Relaxed structures from a DFT study of the gas-phase silylation ZrCl4 + SiH2Cl2 → Zr(SiHCl2)Cl3 + HCl

They can include metastable forms and fragments. Learned potentials proposed many of the starting structures.

A free molecule (5 Cl, 1 H, 1 Si and 1 Zr atoms, singlet), relaxed in ωB97X-D3(BJ):
8
pbc="F F F"
Zr 0.674 -0.485 0.872
Cl 1.095 -2.697 0.293
Cl -0.083 -0.039 3.022
Cl 2.731 0.579 0.712
Cl -1.818 -0.69 -0.042
Si -0.632 0.875 -0.982
H -1.513 2.063 -0.913
Cl -0.454 0.394 -2.96

The products' complex (6 Cl, 2 H, 1 Si and 1 Zr atoms, singlet), relaxed in ωB97X-D3(BJ):
10
pbc="F F F"
Zr 0.937 0.754 -0.555
Cl 1.143 2.975 0.194
Cl -1.769 1.444 -0.45
Cl 2.978 -0.313 -0.27
Cl 0.672 0.715 -2.864
Cl 0.289 0.043 2.003
Si -0.16 -1.436 0.494
H 0.431 -2.688 1.013
H -2.305 0.284 -0.206
Cl -2.215 -1.778 0.642
